Relaxed point defects in InGa2O3N (C2/m)

Each is one defect in a periodic cell, named by the atoms that it adds and removes. Nearby atoms may have rearranged, and its site needn't be the most stable one. Unless it was free, the lattice is the bulk crystal's, which may come from another functional.

N in place of one Ga atom (Ga23In12N13O36, charge -2), loosely relaxed in r2SCAN:
84
Lattice="0 -9.8278 0 8.7871 -4.9139 0.0479 -1.2098 0 11.2525" pbc="T T T"
O 5.487 -11.451 0.573
O 5.5 -8.144 0.577
O 5.331 -4.95 0.573
Ga 7.506 -11.433 0.834
Ga 7.567 -8.109 0.812
N 8.039 -5.595 0.867
N 0.623 -10.049 1.081
N 0.812 -6.552 1.077
N 0.831 -3.354 1.094
In 4.352 -9.795 1.418
In 4.259 -6.553 1.41
In 4.405 -3.308 1.413
O 7.328 -9.771 1.817
O 7.567 -12.874 2.024
Ga 0.81 -8.249 1.972
Ga 1.236 -4.963 1.99
Ga 1.264 -1.769 2.017
O 7.647 -6.667 2.058
O 3.151 -11.491 2.198
O 3.025 -8.227 2.167
O 3.101 -4.901 2.28
O 5.015 -9.818 3.476
O 5.024 -6.565 3.466
O 5.043 -3.269 3.489
Ga 6.929 -13.071 3.737
Ga 6.919 -9.796 3.669
Ga 6.901 -6.503 3.757
O 0.855 -8.19 3.903
O 0.819 -4.916 3.856
O 0.921 -1.651 3.895
In 3.697 -8.185 4.208
In 3.772 -11.461 4.261
In 3.82 -4.915 4.282
N 7.373 -11.404 4.588
N 7.384 -8.173 4.566
N 7.384 -4.883 4.624
Ga 0.638 -9.832 4.88
Ga 0.633 -6.542 4.868
Ga 0.641 -3.282 4.861
O 2.656 -9.826 5.132
O 2.677 -6.531 5.142
O 2.69 -3.291 5.141
O 4.847 -8.208 6.118
O 4.847 -11.437 6.155
O 4.889 -4.909 6.196
Ga 6.911 -11.414 6.444
Ga 6.901 -8.201 6.436
Ga 6.94 -4.901 6.553
N 0.188 -9.828 6.79
N 0.197 -6.542 6.767
N 0.193 -3.295 6.755
In 3.768 -9.816 7.038
In 3.817 -6.56 7.046
In 3.794 -3.263 7.05
O 6.667 -13.014 7.382
O 6.674 -6.608 7.397
O 6.674 -9.81 7.455
Ga 0.652 -8.176 7.63
Ga 0.684 -4.916 7.619
Ga 0.643 -1.656 7.619
O 2.541 -11.455 7.814
O 2.552 -8.182 7.814
O 2.572 -4.914 7.844
O 4.405 -9.82 9.121
O 4.442 -6.572 9.108
O 4.42 -3.235 9.106
Ga 6.313 -13.064 9.298
Ga 6.308 -9.812 9.328
Ga 6.337 -6.532 9.35
O 0.349 -8.14 9.484
O 0.253 -4.918 9.459
O 0.335 -1.706 9.475
N 7.018 -4.869 9.638
In 3.151 -11.455 9.902
In 3.167 -8.179 9.904
In 3.247 -4.911 9.921
N 6.775 -11.442 10.173
N 6.797 -8.189 10.162
Ga -0.047 -9.853 10.373
Ga 0.06 -6.548 10.466
Ga 0.08 -3.301 10.475
O 2.062 -6.548 10.709
O 2.079 -3.264 10.745
O 2.046 -9.819 10.77

N in place of one Ga atom (Ga23In12N13O36, charge +3, atomic moments summing to 0.7 μB), loosely relaxed in r2SCAN:
84
Lattice="0 -9.8278 0 8.7871 -4.9139 0.0479 -1.2098 0 11.2525" pbc="T T T"
O 5.339 -11.47 0.546
O 5.487 -8.241 0.576
O 5.497 -4.872 0.582
Ga 7.203 -11.413 0.73
Ga 7.524 -8.264 0.807
Ga 7.506 -4.895 0.775
N 0.765 -9.83 1.15
N 1.101 -6.543 1.087
N 0.803 -3.252 1.092
In 4.227 -9.809 1.422
In 4.387 -6.551 1.411
In 4.224 -3.303 1.409
O 7.494 -13 1.74
O 7.682 -9.936 1.687
O 7.346 -6.564 1.737
Ga 1.207 -8.209 2.005
Ga 1.075 -4.868 2.022
Ga 1.197 -1.655 1.973
O 3.051 -11.519 2.264
O 3.08 -8.106 2.256
O 3.127 -4.943 2.271
O 4.936 -9.834 3.372
O 5.186 -3.233 3.43
Ga 7.071 -13.108 3.544
O 5.216 -6.594 3.493
Ga 7.098 -6.424 3.547
O 0.548 -8.035 3.846
O 0.91 -4.913 3.939
O 0.47 -1.786 3.851
In 3.956 -11.428 4.232
In 3.967 -8.232 4.235
In 3.998 -4.912 4.225
N 7.099 -9.89 4.341
N 7.161 -8.718 4.443
N 7.159 -11.07 4.456
N 7.419 -4.851 4.556
Ga 0.642 -9.815 4.882
Ga 0.992 -6.524 4.911
Ga 0.968 -3.299 4.908
O 2.598 -9.823 5.052
O 2.852 -6.591 5.1
O 2.833 -3.233 5.09
O 4.963 -11.428 6.209
O 4.971 -8.236 6.222
O 4.936 -4.915 6.183
Ga 6.922 -4.904 6.472
Ga 6.882 -11.465 6.638
N 0.123 -6.574 6.625
N 0.102 -3.273 6.623
Ga 6.87 -8.21 6.658
N 0.153 -9.83 6.755
In 3.665 -9.834 7.01
In 3.82 -6.553 7.059
In 3.827 -3.276 7.056
O 6.713 -13.111 7.498
O 6.736 -6.536 7.488
O 6.834 -9.846 7.58
Ga 0.626 -8.197 7.602
Ga 0.597 -4.92 7.574
Ga 0.593 -1.643 7.601
O 2.504 -4.911 7.74
O 2.497 -11.508 7.754
O 2.522 -8.162 7.791
O 4.391 -9.861 9.068
O 4.425 -6.54 9.106
O 4.413 -3.27 9.117
Ga 6.306 -13.113 9.362
Ga 6.263 -9.837 9.395
O 0.205 -8.174 9.438
Ga 6.309 -6.547 9.357
O 0.258 -4.927 9.422
O 0.247 -1.654 9.454
In 3.096 -11.468 9.85
In 3.215 -8.198 9.894
In 3.168 -4.915 9.867
N 6.781 -11.477 10.234
N 6.776 -8.192 10.161
N 6.802 -4.915 10.172
Ga 0.069 -6.543 10.412
Ga 0.038 -9.828 10.468
Ga 0.036 -3.291 10.457
O 2.026 -9.808 10.728
O 2.1 -6.56 10.729
O 2.045 -3.297 10.712

N in place of one Ga atom (Ga23In12N13O36, charge +1, atomic moments summing to 0.8 μB), loosely relaxed in r2SCAN:
84
Lattice="0 -9.8278 0 8.7871 -4.9139 0.0479 -1.2098 0 11.2525" pbc="T T T"
O 5.446 -11.548 0.471
O 5.447 -8.116 0.472
O 5.497 -4.918 0.547
Ga 7.511 -11.417 0.785
Ga 7.51 -8.242 0.786
Ga 7.51 -4.914 0.799
N 0.785 -6.525 1.124
N 0.784 -3.313 1.124
N 0.762 -9.833 1.162
In 4.575 -9.831 1.422
In 4.374 -6.552 1.409
In 4.372 -3.282 1.409
O 7.122 -9.83 1.6
O 7.347 -13.072 1.764
O 7.347 -6.583 1.763
Ga 1.254 -8.163 1.96
Ga 1.288 -4.918 2.001
Ga 1.253 -1.672 1.959
O 3.113 -11.531 2.227
O 3.114 -8.128 2.23
O 3.199 -4.917 2.266
O 4.906 -9.83 3.456
O 5.195 -6.606 3.493
O 5.191 -3.227 3.493
Ga 7.104 -13.055 3.602
Ga 7.107 -6.597 3.6
O 0.56 -8.046 3.85
O 0.553 -1.79 3.849
O 0.945 -4.916 3.906
N 7.133 -9.831 4.142
In 3.907 -11.437 4.235
In 3.907 -8.222 4.235
In 4.049 -4.916 4.244
N 7.414 -4.911 4.539
N 7.165 -11.013 4.561
N 7.165 -8.651 4.558
Ga 0.62 -9.83 4.874
Ga 0.959 -6.511 4.907
Ga 0.959 -3.322 4.907
O 2.565 -9.828 5.065
O 2.832 -6.565 5.094
O 2.83 -3.262 5.095
O 4.901 -11.429 6.228
O 4.903 -8.231 6.227
O 4.936 -4.917 6.21
Ga 6.873 -11.412 6.55
Ga 6.926 -4.913 6.456
Ga 6.874 -8.244 6.551
N 0.149 -6.562 6.647
N 0.148 -3.274 6.647
N 0.148 -9.832 6.766
In 3.648 -9.83 7.022
In 3.795 -6.559 7.06
In 3.796 -3.273 7.059
O 6.75 -13.083 7.455
O 6.749 -6.57 7.455
O 6.821 -9.828 7.562
Ga 0.584 -8.188 7.614
Ga 0.582 -4.918 7.594
Ga 0.585 -1.646 7.613
O 2.491 -11.498 7.788
O 2.49 -8.161 7.788
O 2.501 -4.915 7.752
O 4.374 -9.83 9.071
O 4.411 -6.542 9.095
O 4.412 -3.291 9.095
Ga 6.301 -13.107 9.329
Ga 6.302 -6.547 9.328
Ga 6.247 -9.827 9.376
O 0.266 -4.917 9.442
O 0.264 -8.185 9.477
O 0.264 -1.65 9.477
In 3.116 -11.47 9.882
In 3.116 -8.188 9.881
In 3.151 -4.915 9.872
N 6.79 -11.473 10.15
N 6.79 -8.18 10.15
N 6.804 -4.912 10.165
Ga 0.062 -9.831 10.497
Ga 0.037 -6.537 10.475
Ga 0.036 -3.296 10.475
O 2.048 -6.526 10.742
O 2.047 -3.303 10.742
O 2.062 -9.827 10.789

N in place of one Ga atom (Ga23In12N13O36, charge -1, atomic moments summing to 0.8 μB), loosely relaxed in r2SCAN:
84
Lattice="0 -9.8278 0 8.7871 -4.9139 0.0479 -1.2098 0 11.2525" pbc="T T T"
O 5.488 -11.473 0.561
O 5.485 -8.15 0.591
O 5.335 -4.98 0.59
Ga 7.517 -11.457 0.82
Ga 7.519 -8.182 0.79
N 0.821 -6.525 1.066
N 8.021 -5.336 1.094
N 0.785 -3.34 1.103
N 0.61 -10.022 1.153
In 4.374 -9.821 1.424
In 4.214 -6.559 1.4
In 4.416 -3.32 1.414
O 7.295 -9.794 1.812
O 7.664 -6.527 1.925
O 7.615 -12.88 2.032
Ga 0.917 -8.182 2.004
Ga 1.23 -4.946 1.995
Ga 1.279 -1.786 2.05
O 3.145 -11.491 2.191
O 2.978 -8.253 2.153
O 3.095 -4.892 2.274
O 5.026 -6.581 3.433
O 5.009 -9.81 3.478
O 5.049 -3.261 3.487
Ga 6.928 -13.052 3.731
Ga 6.915 -9.801 3.678
Ga 6.892 -6.492 3.734
O 0.907 -8.188 3.921
O 0.81 -4.914 3.852
O 0.936 -1.648 3.905
In 3.673 -8.194 4.213
In 3.769 -11.465 4.264
In 3.832 -4.912 4.273
N 7.401 -8.153 4.52
N 7.383 -11.404 4.594
N 7.394 -4.88 4.59
Ga 0.65 -9.832 4.887
Ga 0.635 -6.532 4.875
Ga 0.657 -3.287 4.863
O 2.676 -6.516 5.135
O 2.692 -3.301 5.143
O 2.669 -9.839 5.154
O 4.865 -11.461 6.147
O 4.86 -8.195 6.096
O 4.895 -4.918 6.177
Ga 6.896 -8.197 6.412
Ga 6.905 -11.43 6.458
Ga 6.929 -4.906 6.515
N 0.174 -3.3 6.746
N 0.172 -9.837 6.782
N 0.181 -6.544 6.774
In 3.817 -9.822 7.045
In 3.807 -6.564 7.038
In 3.807 -3.273 7.054
O 6.667 -13.045 7.397
O 6.617 -9.805 7.438
O 6.669 -6.602 7.385
Ga 0.658 -8.188 7.614
Ga 0.694 -4.915 7.618
Ga 0.656 -1.66 7.608
O 2.553 -11.463 7.797
O 2.556 -8.198 7.789
O 2.571 -4.913 7.847
O 4.434 -6.592 9.101
O 4.427 -3.247 9.119
O 4.396 -9.825 9.15
Ga 6.32 -13.1 9.306
Ga 6.313 -9.817 9.323
Ga 6.322 -6.535 9.295
O 0.199 -4.911 9.441
O 0.381 -8.161 9.481
O 0.393 -1.704 9.481
N 6.995 -4.904 9.753
In 3.117 -11.473 9.895
In 3.128 -8.189 9.886
In 3.276 -4.923 9.924
N 6.786 -11.46 10.161
N 6.794 -8.169 10.164
Ga -0.018 -9.85 10.368
Ga 0.047 -6.546 10.442
Ga 0.068 -3.303 10.471
O 2.054 -6.536 10.702
O 2.012 -9.829 10.805
O 2.078 -3.305 10.766

N in place of one In atom (Ga24In11N13O36, charge +2, atomic moments summing to 1.4 μB), loosely relaxed in r2SCAN:
84
Lattice="0 -9.8278 0 8.7871 -4.9139 0.0479 -1.2098 0 11.2525" pbc="T T T"
O 5.362 -11.445 0.565
O 5.362 -8.218 0.565
O 5.551 -4.917 0.653
Ga 7.213 -11.458 0.776
Ga 7.214 -8.198 0.775
Ga 7.533 -4.915 0.842
N 1.022 -6.577 1.08
N 1.022 -3.258 1.08
N 0.757 -9.833 1.152
In 4.168 -9.829 1.409
In 4.236 -6.509 1.462
In 4.237 -3.322 1.462
O 7.527 -12.999 1.84
O 7.485 -9.827 1.786
O 7.521 -6.656 1.84
Ga 1.15 -4.917 2
O 3 -4.914 2.011
Ga 1.138 -8.225 2.053
Ga 1.141 -1.609 2.053
O 3.038 -11.469 2.196
O 3.037 -8.188 2.195
O 5.073 -6.735 3.342
O 5.076 -3.092 3.339
O 5.008 -9.829 3.393
Ga 6.848 -13.117 3.686
Ga 6.861 -9.829 3.659
Ga 6.847 -6.539 3.687
O 0.675 -4.919 3.802
O 1.012 -8.094 3.96
O 1.008 -1.742 3.96
In 3.834 -11.504 4.21
In 3.833 -8.156 4.208
N 7.467 -4.913 4.507
N 7.302 -11.462 4.561
N 7.303 -8.193 4.562
N 3.397 -4.909 4.61
Ga 0.437 -6.514 4.81
Ga 0.437 -3.321 4.811
Ga 0.703 -9.832 4.87
O 2.799 -5.982 5.025
O 2.797 -3.83 5.017
O 2.726 -9.829 5.083
O 4.838 -11.493 6.138
O 4.837 -8.166 6.136
O 5.071 -4.914 6.384
Ga 6.91 -11.443 6.471
Ga 6.911 -8.211 6.472
Ga 6.973 -4.914 6.474
N 0.224 -6.526 6.713
N 0.224 -3.309 6.714
N 0.206 -9.832 6.756
In 3.773 -9.829 7.028
In 3.992 -6.516 7.142
In 3.99 -3.313 7.143
O 6.768 -13.033 7.488
O 6.64 -9.827 7.462
O 6.766 -6.62 7.488
Ga 0.675 -8.168 7.58
Ga 0.786 -4.918 7.563
Ga 0.675 -1.666 7.581
O 2.576 -11.527 7.771
O 2.576 -8.128 7.772
O 2.658 -4.915 7.852
O 4.441 -9.829 9.117
O 4.528 -6.591 9.205
O 4.528 -3.239 9.205
Ga 6.361 -9.827 9.348
Ga 6.447 -13.085 9.356
O 0.205 -8.173 9.431
Ga 6.446 -6.568 9.358
O 0.193 -4.918 9.384
O 0.206 -1.661 9.431
In 3.182 -11.469 9.855
In 3.182 -8.188 9.855
In 3.336 -4.914 9.938
N 6.831 -4.912 10.2
N 6.82 -11.442 10.294
N 6.821 -8.211 10.293
Ga 0.122 -6.535 10.408
Ga 0.121 -3.299 10.408
Ga 0.05 -9.83 10.474
O 2.024 -9.828 10.685
O 2.099 -6.53 10.683
O 2.098 -3.299 10.682

N in place of one In atom (Ga24In11N13O36, charge -2), loosely relaxed in r2SCAN:
84
Lattice="0 -9.8278 0 8.7871 -4.9139 0.0479 -1.2098 0 11.2525" pbc="T T T"
O 5.492 -11.486 0.541
O 5.491 -8.17 0.539
O 5.565 -4.914 0.542
Ga 7.517 -11.472 0.828
Ga 7.52 -8.181 0.832
Ga 7.54 -4.915 0.829
N 0.795 -9.835 1.139
N 0.763 -6.563 1.127
N 0.766 -3.273 1.133
In 4.413 -9.823 1.427
In 4.356 -6.524 1.443
In 4.361 -3.301 1.447
O 3.102 -4.911 1.745
O 7.388 -13.11 1.849
O 7.258 -9.827 1.801
O 7.392 -6.544 1.851
Ga 1.229 -8.188 1.997
Ga 1.295 -4.92 1.975
Ga 1.24 -1.649 2.002
O 3.126 -11.439 2.186
O 3.117 -8.21 2.184
O 5.077 -6.725 3.383
O 5.07 -3.111 3.397
O 5.042 -9.819 3.494
Ga 6.867 -13.122 3.698
Ga 6.952 -9.83 3.683
Ga 6.866 -6.537 3.696
O 0.59 -4.926 3.732
O 0.964 -8.158 3.909
O 0.985 -1.687 3.921
In 3.836 -11.509 4.238
In 3.807 -8.112 4.241
N 3.127 -4.93 4.457
N 7.43 -4.917 4.544
N 7.373 -11.486 4.569
N 7.377 -8.173 4.567
Ga 0.583 -6.511 4.831
Ga 0.576 -3.336 4.822
Ga 0.676 -9.832 4.854
O 2.732 -9.82 5.096
O 2.631 -6.145 5.144
O 2.613 -3.785 5.118
O 4.873 -11.486 6.172
O 4.87 -8.162 6.166
Ga 6.92 -11.46 6.46
Ga 6.922 -8.191 6.458
O 5.062 -4.911 6.537
Ga 6.945 -4.913 6.483
N 0.198 -6.529 6.749
N 0.21 -3.299 6.745
N 0.204 -9.829 6.751
In 3.77 -9.823 7.021
In 3.806 -6.49 7.022
In 3.792 -3.336 7.007
O 6.697 -9.821 7.443
O 6.867 -13.047 7.496
O 6.862 -6.606 7.495
Ga 0.625 -8.174 7.611
Ga 0.684 -4.914 7.627
Ga 0.63 -1.655 7.611
O 2.543 -11.475 7.785
O 2.542 -8.172 7.786
O 2.549 -4.917 7.898
O 4.445 -9.825 9.085
O 4.468 -6.571 9.11
O 4.463 -3.257 9.101
Ga 6.351 -13.097 9.317
Ga 6.35 -9.823 9.322
Ga 6.357 -6.554 9.32
O 0.263 -8.193 9.479
O 0.22 -4.914 9.479
O 0.26 -1.64 9.478
In 3.216 -11.467 9.869
In 3.212 -8.186 9.87
In 3.244 -4.91 9.926
N 6.799 -11.458 10.183
N 6.803 -8.19 10.188
N 6.826 -4.909 10.174
Ga 0.078 -9.83 10.487
Ga 0.079 -6.553 10.494
Ga 0.082 -3.277 10.498
O 2.098 -9.827 10.742
O 2.092 -6.576 10.693
O 2.093 -3.245 10.694

N in place of one In atom (Ga24In11N13O36, charge -4), loosely relaxed in r2SCAN:
84
Lattice="0 -9.8278 0 8.7871 -4.9139 0.0479 -1.2098 0 11.2525" pbc="T T T"
O 5.49 -11.49 0.509
O 5.485 -8.192 0.551
O 5.541 -4.929 0.55
Ga 7.512 -11.486 0.806
Ga 7.514 -8.186 0.825
Ga 7.539 -4.934 0.778
N 0.792 -9.864 1.052
N 0.778 -6.564 1.108
N 0.776 -3.301 1.137
In 4.421 -9.849 1.428
In 4.325 -3.308 1.446
In 4.346 -6.553 1.475
O 7.42 -13.136 1.782
O 7.272 -9.845 1.787
O 7.352 -6.546 1.807
Ga 1.216 -8.226 1.94
Ga 1.317 -4.94 1.999
O 3.139 -4.939 1.989
Ga 1.259 -1.645 1.972
O 3.129 -11.422 2.156
O 3.099 -8.256 2.17
O 5.206 -12.862 3.278
O 5.096 -6.76 3.399
O 5.082 -9.865 3.484
Ga 6.971 -13.144 3.679
Ga 7.007 -9.882 3.681
O 0.673 -8.282 3.746
Ga 6.903 -6.558 3.688
O 0.639 -5.02 3.758
O 0.657 -1.588 3.754
In 3.861 -8.231 4.222
In 3.932 -11.599 4.285
N 7.378 -8.216 4.547
O 2.427 -3.208 4.502
N 7.403 -11.512 4.584
N 7.323 -4.943 4.607
Ga 0.664 -9.853 4.826
Ga 0.654 -6.614 4.832
Ga 0.58 -3.313 4.756
O 2.703 -9.939 5.062
O 2.477 -6.991 5.134
N 3.297 -4.118 5.316
O 4.948 -11.348 6.227
O 4.91 -8.112 6.199
Ga 6.924 -8.195 6.441
Ga 6.944 -11.411 6.462
Ga 6.955 -4.918 6.521
N 0.214 -9.802 6.734
In 3.607 -6.332 6.734
N 0.266 -3.307 6.684
N 0.19 -6.503 6.755
In 3.73 -9.756 7.012
O 5.17 -5.023 6.985
In 3.858 -3.284 7.09
O 6.881 -13.004 7.494
O 6.771 -9.781 7.482
O 7.071 -6.658 7.543
Ga 0.648 -8.146 7.59
Ga 0.687 -4.894 7.611
Ga 0.594 -1.658 7.587
O 2.522 -11.402 7.821
O 2.537 -8.146 7.808
O 2.503 -4.992 8.004
O 4.456 -9.824 9.086
O 4.445 -6.607 9.127
O 4.455 -3.215 9.15
Ga 6.344 -13.088 9.296
Ga 6.348 -9.808 9.328
Ga 6.29 -6.555 9.26
O 0.267 -8.187 9.469
O 0.182 -4.903 9.478
O 0.329 -1.655 9.494
In 3.163 -11.453 9.87
In 3.216 -8.172 9.852
In 3.29 -4.95 9.924
N 6.804 -4.917 10.12
N 6.803 -11.458 10.173
N 6.797 -8.165 10.192
Ga 0.071 -9.835 10.439
Ga 0.08 -6.546 10.482
Ga 0.063 -3.283 10.498
O 2.104 -9.8 10.734
O 2.081 -6.57 10.749
O 2.095 -3.292 10.725

N in place of one In atom (Ga24In11N13O36, charge -6), loosely relaxed in r2SCAN:
84
Lattice="0 -9.8278 0 8.7871 -4.9139 0.0479 -1.2098 0 11.2525" pbc="T T T"
O 5.533 -11.515 0.512
O 5.532 -8.145 0.514
O 5.578 -4.919 0.603
Ga 7.571 -11.484 0.751
Ga 7.571 -8.172 0.752
Ga 7.598 -4.917 0.8
N 0.828 -6.586 1.027
N 0.828 -3.255 1.029
N 0.847 -9.839 1.073
In 4.527 -9.829 1.41
In 4.399 -6.535 1.501
In 4.405 -3.298 1.504
O 7.267 -9.828 1.669
O 7.412 -13.103 1.753
O 7.416 -6.555 1.762
Ga 1.346 -4.919 1.844
Ga 1.287 -8.199 1.957
Ga 1.289 -1.645 1.965
O 3.173 -4.915 2.057
O 3.18 -11.422 2.169
O 3.176 -8.24 2.166
O 5.267 -12.911 3.383
O 5.245 -9.835 3.433
O 5.256 -6.754 3.38
O 0.513 -4.922 3.454
Ga 7.258 -9.831 3.645
Ga 7.142 -13.084 3.693
O 0.607 -8.29 3.676
Ga 7.129 -6.586 3.696
O 0.631 -1.576 3.697
In 4.03 -11.472 4.225
In 4.025 -8.2 4.22
N 7.504 -11.453 4.64
N 7.504 -8.21 4.639
N 7.363 -4.923 4.586
Ga 0.763 -9.836 4.804
O 2.812 -9.838 4.987
Ga 0.781 -6.394 4.997
Ga 0.805 -3.448 5.006
O 2.452 -7.294 5.151
O 2.49 -2.575 5.185
N 1.721 -4.935 5.773
O 4.924 -11.517 6.236
O 4.913 -8.119 6.225
O 4.824 -4.912 6.327
Ga 6.746 -4.916 6.389
Ga 6.923 -11.5 6.5
Ga 6.925 -8.146 6.494
N 0.255 -9.828 6.689
In 3.434 -6.406 6.763
In 3.487 -3.389 6.819
In 3.792 -9.815 6.981
N 0.019 -6.631 7.005
N 0.036 -3.193 6.985
O 6.621 -9.815 7.418
O 6.738 -13.187 7.459
O 6.742 -6.471 7.461
Ga 0.737 -4.912 7.466
Ga 0.643 -8.242 7.609
Ga 0.65 -1.585 7.607
O 2.552 -11.428 7.845
O 2.545 -8.202 7.838
O 2.53 -4.89 8.133
O 4.47 -9.822 9.097
O 4.437 -6.563 9.086
O 4.442 -3.252 9.085
Ga 6.297 -13.122 9.266
Ga 6.39 -9.821 9.27
Ga 6.289 -6.527 9.265
O 0.326 -8.241 9.514
O 0.185 -4.914 9.499
O 0.331 -1.595 9.511
In 3.24 -11.482 9.86
In 3.24 -8.163 9.854
In 3.337 -4.912 9.986
N 6.808 -11.488 10.109
N 6.809 -8.156 10.112
N 6.802 -4.911 10.154
Ga 0.103 -6.559 10.413
Ga 0.106 -3.272 10.416
Ga 0.116 -9.833 10.488
O 2.177 -9.822 10.766
O 2.128 -6.562 10.773
O 2.133 -3.259 10.777

N in place of one In atom (Ga24In11N13O36, charge +1, atomic moments summing to 0.7 μB), loosely relaxed in r2SCAN:
84
Lattice="0 -9.8278 0 8.7871 -4.9139 0.0479 -1.2098 0 11.2525" pbc="T T T"
O 5.363 -11.485 0.539
O 5.49 -8.21 0.572
O 5.543 -4.882 0.606
Ga 7.223 -11.473 0.773
Ga 7.503 -8.188 0.823
Ga 7.538 -4.913 0.845
N 1 -6.56 1.092
N 0.743 -3.265 1.109
N 0.779 -9.844 1.151
In 4.275 -9.815 1.397
In 4.353 -6.526 1.457
In 4.238 -3.334 1.455
O 7.515 -13.02 1.839
O 7.376 -9.891 1.801
O 7.389 -6.552 1.859
Ga 1.192 -8.227 2.035
O 3.055 -4.961 2.031
Ga 1.225 -4.864 1.981
Ga 1.196 -1.656 2.013
O 3.08 -11.455 2.181
O 3.084 -8.195 2.177
O 5.007 -9.828 3.426
O 5.042 -6.69 3.413
O 5.066 -3.124 3.354
Ga 6.868 -9.838 3.649
Ga 6.847 -13.12 3.676
Ga 6.833 -6.525 3.694
O 0.685 -4.919 3.795
O 1.027 -8.096 3.951
O 1.021 -1.738 3.953
In 3.836 -11.504 4.203
In 3.825 -8.158 4.209
N 7.301 -8.193 4.549
N 7.464 -4.904 4.525
N 7.302 -11.47 4.56
N 3.395 -4.903 4.61
Ga 0.44 -6.51 4.802
Ga 0.437 -3.322 4.801
Ga 0.698 -9.836 4.865
O 2.799 -5.968 5.043
O 2.797 -3.827 5.023
O 2.72 -9.827 5.086
O 4.829 -11.497 6.137
O 4.834 -8.164 6.147
O 5.064 -4.907 6.401
Ga 6.911 -11.456 6.464
Ga 6.905 -8.209 6.463
Ga 6.974 -4.904 6.473
N 0.226 -6.529 6.709
N 0.21 -3.312 6.71
N 0.214 -9.827 6.761
In 3.744 -9.831 7.02
In 3.945 -6.512 7.119
In 3.95 -3.309 7.128
O 6.649 -9.84 7.439
O 6.795 -13.033 7.501
O 6.804 -6.604 7.472
Ga 0.668 -8.165 7.596
Ga 0.745 -4.918 7.581
Ga 0.64 -1.669 7.594
O 2.551 -11.536 7.759
O 2.575 -8.127 7.791
O 2.626 -4.907 7.843
O 4.42 -9.862 9.092
O 4.506 -6.555 9.172
O 4.502 -3.239 9.189
Ga 6.323 -9.832 9.323
Ga 6.405 -6.557 9.333
Ga 6.411 -13.095 9.359
O 0.222 -8.177 9.447
O 0.231 -4.926 9.415
O 0.255 -1.652 9.46
In 3.127 -11.48 9.856
In 3.246 -8.186 9.889
In 3.278 -4.908 9.94
N 6.797 -8.21 10.177
N 6.832 -4.916 10.195
N 6.813 -11.444 10.276
Ga 0.123 -6.54 10.426
Ga 0.061 -9.829 10.484
Ga 0.047 -3.296 10.463
O 2.058 -9.807 10.7
O 2.116 -6.553 10.704
O 2.059 -3.3 10.708

N in place of one In atom (Ga24In11N13O36, charge -1, atomic moments summing to 0.8 μB), loosely relaxed in r2SCAN:
84
Lattice="0 -9.8278 0 8.7871 -4.9139 0.0479 -1.2098 0 11.2525" pbc="T T T"
O 5.491 -11.497 0.533
O 5.493 -8.16 0.534
O 5.557 -4.916 0.556
Ga 7.508 -11.474 0.82
Ga 7.509 -8.181 0.821
Ga 7.538 -4.912 0.838
N 0.784 -9.832 1.146
N 0.754 -6.562 1.112
N 0.755 -3.271 1.112
In 4.427 -9.826 1.409
In 4.343 -6.522 1.444
In 4.347 -3.306 1.447
O 7.246 -9.827 1.795
O 7.388 -13.105 1.857
O 7.393 -6.548 1.856
Ga 1.279 -4.916 1.936
O 3.095 -4.913 1.864
Ga 1.226 -8.181 1.991
Ga 1.229 -1.652 1.992
O 3.121 -11.437 2.159
O 3.117 -8.216 2.161
O 5.05 -6.712 3.404
O 5.047 -3.112 3.41
O 5.019 -9.822 3.485
Ga 6.844 -13.116 3.697
Ga 6.915 -9.828 3.668
Ga 6.844 -6.537 3.694
O 0.663 -4.918 3.746
O 1.029 -8.124 3.932
O 1.043 -1.715 3.939
In 3.79 -11.504 4.218
In 3.78 -8.13 4.223
N 7.446 -4.914 4.539
N 7.364 -11.475 4.559
N 7.361 -8.177 4.557
N 3.212 -4.916 4.553
Ga 0.545 -6.5 4.819
Ga 0.533 -3.334 4.816
Ga 0.683 -9.83 4.862
O 2.72 -9.823 5.114
O 2.668 -6.088 5.162
O 2.67 -3.791 5.162
O 4.851 -11.509 6.146
O 4.855 -8.151 6.149
Ga 6.922 -11.459 6.452
Ga 6.918 -8.197 6.452
O 5.07 -4.917 6.485
Ga 6.96 -4.914 6.485
N 0.206 -6.527 6.734
N 0.209 -3.309 6.732
N 0.213 -9.831 6.759
In 3.786 -9.828 7.023
In 3.855 -6.502 7.056
In 3.861 -3.329 7.058
O 6.646 -9.828 7.422
O 6.842 -13.049 7.488
O 6.848 -6.605 7.49
Ga 0.644 -8.171 7.608
Ga 0.715 -4.917 7.613
Ga 0.642 -1.663 7.607
O 2.556 -11.509 7.775
O 2.556 -8.149 7.779
O 2.581 -4.914 7.886
O 4.424 -9.829 9.088
O 4.473 -6.566 9.128
O 4.472 -3.264 9.129
Ga 6.361 -13.1 9.326
Ga 6.331 -9.827 9.316
Ga 6.36 -6.555 9.326
O 0.218 -4.916 9.449
O 0.268 -8.192 9.474
O 0.273 -1.64 9.475
In 3.193 -11.474 9.876
In 3.195 -8.181 9.877
In 3.25 -4.914 9.936
N 6.797 -11.457 10.172
N 6.798 -8.195 10.172
N 6.826 -4.913 10.178
Ga 0.074 -9.83 10.49
Ga 0.066 -6.548 10.475
Ga 0.067 -3.284 10.475
O 2.09 -9.826 10.736
O 2.082 -6.557 10.699
O 2.083 -3.269 10.701
